Relaxed surfaces of KAgSn3 (I4mm)

Miller indices refer to the conventional cell with roughly a = 4.9 Å, c = 12.3 Å. A slab's termination, or an adsorbate's site, needn't be the most stable one. Unless it was free, the lattice is the bulk crystal's, which may come from another functional.

A (101) slab (6 Ag, 6 K and 18 Sn atoms), relaxed in r2SCAN+rVV10 with the first 12 atoms held:
30
Lattice="6.9518 0 0 3.3368 9.0362 0 0 0 28.9876" pbc="T T F"
K 5.287 0.615 12.256
K 6.955 5.133 12.256
Sn 1.888 1.87 13.408
Sn 3.557 6.388 13.408
Ag 4.029 3.647 13.961
Ag 5.697 8.165 13.961
Sn 6.415 2.765 14.972
Sn 8.084 7.283 14.972
Sn 1.888 4.437 15.645
Sn 3.557 8.955 15.645
K 3.619 1.231 16.732
K 5.287 5.749 16.732
K 3.406 9.016 7.844
Sn 3.554 1.256 8.934
Sn 5.234 5.766 8.994
Ag 5.691 3.006 9.619
Ag 7.334 7.583 9.656
Sn 1.211 2.194 10.378
Sn 2.804 6.606 10.378
Sn 3.607 3.827 11.16
Sn 5.204 8.333 11.18
Sn 7.204 2.48 17.894
Sn 8.822 6.997 17.877
Ag 2.413 4.242 18.491
Ag 4.054 8.766 18.496
Sn 4.838 3.313 19.421
Sn 6.509 7.9 19.431
Sn 5.529 0.535 20.194
Sn 7.194 5.035 20.173
K 3.606 6.362 21.08

A (101) slab (3 Ag, 3 K and 9 Sn atoms), relaxed in r2SCAN+rVV10 with the first 5 atoms held:
15
Lattice="4.8163 0 0 -2.4081 6.5213 0 0 0 27.836" pbc="T T F"
Sn 2.408 1.124 12.256
Ag 0 2.516 12.809
Sn 0 5.06 13.82
Sn 0 0.234 14.494
K 2.408 2.968 15.58
Sn 2.408 2.973 7.877
Ag 0 4.315 8.566
Sn 2.408 0.407 9.173
Sn 0 2.04 10.031
K 2.408 4.846 11.133
Sn 0 5.824 16.729
Ag 0 0.731 17.346
Sn 0 3.357 18.314
Sn 2.408 4.943 19.115
K 2.408 1.119 19.887

A (112) slab (5 Ag, 5 K and 15 Sn atoms), relaxed in r2SCAN+rVV10 with the first 7 atoms held:
25
Lattice="6.8113 0 0 0 6.9518 0 0 0 28.7772" pbc="T T F"
Sn 3.406 4.747 12.09
Ag 0 0.692 13.718
K 3.406 1.95 14.425
Sn 1.703 5.503 14.468
Sn 5.108 5.503 14.468
Sn 0 3.079 15.059
Ag 3.406 5.975 16.687
K 3.406 4.965 8.335
Ag 0 3.544 8.404
Sn 1.887 1.502 8.514
Sn 4.924 1.502 8.514
Sn 0 6.227 8.916
Ag 3.406 2.298 10.867
Sn 1.614 0.164 11.409
Sn 5.197 0.164 11.409
K 0 3.57 11.581
K 0 0.295 17.281
Sn 1.685 3.854 17.515
Sn 5.126 3.854 17.515
Sn 3.406 1.433 17.993
Ag 0 4.477 19.758
Sn 1.801 2.31 20.423
Sn 5.01 2.31 20.423
K 3.406 5.674 20.599
Sn 0 0.08 20.794

A (100) slab (6 Ag, 6 K and 18 Sn atoms), relaxed in r2SCAN+rVV10:
30
Lattice="4.8163 0 0 0 12.1208 0 0 0 27.6007" pbc="T T F"
Sn 2.408 9.212 7.612
K 0 0.014 7.668
Sn 0 7.454 7.683
Sn 2.408 3.147 7.917
Ag 0 4.742 7.992
Sn 0 9.117 10.128
Ag 2.408 10.614 10.101
Sn 2.408 1.253 10.18
Sn 0 3.128 10.19
K 2.408 6.122 10.188
Sn 2.408 3.08 12.645
Ag 0 4.593 12.602
Sn 0 7.334 12.559
Sn 2.408 9.165 12.604
K 0 12.077 12.582
Sn 2.408 1.274 15.042
Sn 0 3.104 14.997
K 2.408 6.016 15.018
Sn 0 9.14 14.956
Ag 2.408 10.654 14.999
K 0 0.061 17.413
Sn 0 7.313 17.421
Sn 2.408 9.189 17.41
Sn 2.408 3.056 17.473
Ag 0 4.553 17.499
Ag 2.408 10.802 19.609
Sn 0 9.207 19.684
Sn 2.408 1.393 19.918
K 2.408 6.074 19.932
Sn 0 3.152 19.988

A (102) slab (12 Ag, 12 K and 36 Sn atoms), relaxed in r2SCAN+rVV10 with the first 26 atoms held:
60
Lattice="9.6326 0 0 0 15.4823 0 0 0 26.9269" pbc="T T F"
Sn 0 0.947 11.606
Sn 4.816 0.947 11.606
Sn 0 8.688 11.606
Sn 4.816 8.688 11.606
K 0 12.489 11.551
K 4.816 12.489 11.551
Sn 0 5.761 12.356
Sn 4.816 5.761 12.356
Ag 2.408 9.861 12.538
Ag 7.224 9.861 12.538
K 2.408 3.25 13.436
K 7.224 3.25 13.436
Sn 2.408 7.189 13.491
Sn 7.224 7.189 13.491
Sn 2.408 14.931 13.491
Sn 7.224 14.931 13.491
Sn 2.408 12.004 14.241
Sn 7.224 12.004 14.241
Ag 0 0.621 14.423
Ag 4.816 0.621 14.423
K 0 9.492 15.321
K 4.816 9.492 15.321
Sn 0 5.691 15.376
Sn 4.816 5.691 15.376
Sn 0 13.432 15.376
Sn 4.816 13.432 15.376
K 0 15.341 7.803
Sn 0 11.488 7.941
Sn 4.816 11.487 7.989
Sn 0 8.628 8.457
Sn 4.816 8.599 8.462
Ag 2.388 12.688 8.981
Ag 7.244 12.688 8.981
K 2.408 6.123 9.579
K 7.225 6.123 9.579
Sn 2.423 10.062 9.717
Sn 7.209 10.062 9.717
Sn 2.401 2.382 9.78
Sn 7.232 2.382 9.78
Sn 2.458 15.021 10.37
Sn 7.175 15.021 10.37
Ag 0 3.542 10.794
Ag 4.816 3.542 10.786
Sn 0 2.839 16.124
Sn 4.816 2.836 16.115
Ag 2.416 6.816 16.365
Ag 7.217 6.816 16.365
K 2.407 0.233 17.181
K 7.226 0.233 17.181
Sn 2.405 11.761 17.264
Sn 7.228 11.761 17.264
Sn 2.428 4.126 17.361
Sn 7.205 4.126 17.361
Sn 2.441 8.963 18.077
Sn 7.191 8.963 18.077
Ag 0 12.683 18.086
Ag 4.816 12.66 18.084
K 0 6.373 18.999
Sn 0 10.241 19.367
Sn 4.816 10.218 19.383

A (114) slab (6 Ag, 6 K and 18 Sn atoms), relaxed in r2SCAN+rVV10 with the first 10 atoms held:
30
Lattice="6.8113 0 0 3.4056 9.1171 0 0 0 28.0771" pbc="T T F"
K 3.406 4.031 12.308
Sn 6.811 4.892 13.275
Ag 3.406 0.527 13.493
Sn 5.108 7.376 13.506
Sn 8.514 7.376 13.506
K 6.811 1.487 14.571
Sn 3.406 2.347 15.539
Sn 5.108 4.832 15.77
Sn 8.514 4.832 15.77
Ag 3.406 7.1 15.757
K 6.811 0.042 7.727
Sn 3.406 0.858 8.494
Sn 1.598 3.196 8.904
Sn 5.214 3.196 8.904
Ag 3.406 5.295 9.416
K 6.811 6.509 9.987
Sn 3.406 7.587 10.943
Sn 1.811 0.874 11.138
Sn 5 0.874 11.138
Ag 6.811 3.024 11.3
K 6.811 8.117 16.75
Sn 3.406 8.919 17.792
Sn 1.648 2.309 18.037
Sn 5.164 2.309 18.037
Ag 6.811 4.635 18.065
K 3.406 5.412 19.285
Sn 6.811 6.626 19.934
Ag 3.406 1.567 20.025
Sn 4.91 8.76 20.456
Sn 8.712 8.76 20.456

A (213) slab (6 Ag, 6 K and 18 Sn atoms), relaxed in r2SCAN+rVV10 with the first 12 atoms held:
30
Lattice="6.9518 0 0 1.6684 10.6395 0 0 0 26.6928" pbc="T T F"
K 5.287 8.982 11.31
Ag 2.36 1.81 11.581
Sn 1.888 10.605 11.827
Sn 7.172 3.236 12.777
Sn 4.747 1.436 12.869
K 3.619 4.883 13.211
Ag 2.36 8.351 13.482
Sn 7.172 6.506 13.728
Sn 7.172 9.777 14.678
Sn 4.747 7.977 14.77
K 1.95 0.784 15.111
Ag 0.692 4.252 15.383
Sn 3.242 8.096 8.176
Ag 5.307 9.953 8.364
Sn 7.938 9.731 8.914
Sn 1.561 0.988 8.958
K 5.114 2.566 9.2
Sn 1.751 4 9.842
Ag 3.866 5.93 9.922
Sn 1.758 7.508 10.841
Sn 6.419 5.547 10.881
Sn 5.515 2.362 15.625
Sn 3.173 3.832 16.645
Sn 5.514 5.731 16.627
K 1.974 7.308 17.075
Ag 6.068 0.101 17.344
Sn 5.565 8.9 17.539
Sn 3.856 1.551 18.437
Sn 3.301 10.393 18.452
K 7.205 3.09 18.818

A (110) slab (10 Ag, 10 K and 30 Sn atoms), relaxed in r2SCAN+rVV10:
50
Lattice="6.8113 0 0 0 12.1208 0 0 0 32.5881" pbc="T T F"
K 0 12.092 7.872
Sn 3.406 1.417 7.965
Ag 3.406 10.879 8.553
Sn 1.571 3.088 9.46
Sn 5.24 3.088 9.46
Sn 1.514 9.097 9.583
Sn 5.297 9.097 9.583
Sn 3.406 7.276 10.923
Ag 3.406 4.554 11.041
K 0 5.989 10.979
K 3.406 0.07 11.426
Sn 0 1.293 11.367
Ag 0 10.724 11.393
Sn 1.827 9.157 12.814
Sn 4.985 9.157 12.814
Sn 1.763 3.142 12.853
Sn 5.048 3.142 12.853
Sn 0 7.389 14.386
Ag 0 4.637 14.492
K 3.406 6.059 14.494
Sn 3.406 1.317 14.708
Ag 3.406 10.682 14.663
K 0 12.119 14.732
Sn 1.647 3.127 16.287
Sn 5.164 3.127 16.287
Sn 1.647 9.187 16.301
Sn 5.164 9.187 16.301
Ag 3.406 4.622 17.925
K 0 6.058 17.856
Sn 3.406 7.377 17.88
K 3.406 -0.001 18.095
Ag 0 10.698 18.096
Sn 0 1.329 18.202
Sn 1.763 9.202 19.735
Sn 5.048 9.202 19.735
Sn 1.827 3.097 19.774
Sn 4.985 3.097 19.774
Ag 0 4.664 21.196
K 3.406 6.131 21.162
Sn 0 7.353 21.221
Ag 3.406 10.615 21.548
K 0 12.05 21.609
Sn 3.406 1.216 21.665
Sn 1.514 3.036 23.006
Sn 5.297 3.036 23.006
Sn 1.571 9.148 23.128
Sn 5.24 9.148 23.128
Ag 3.406 4.819 24.035
Sn 3.406 7.477 24.623
K 0 6.032 24.716
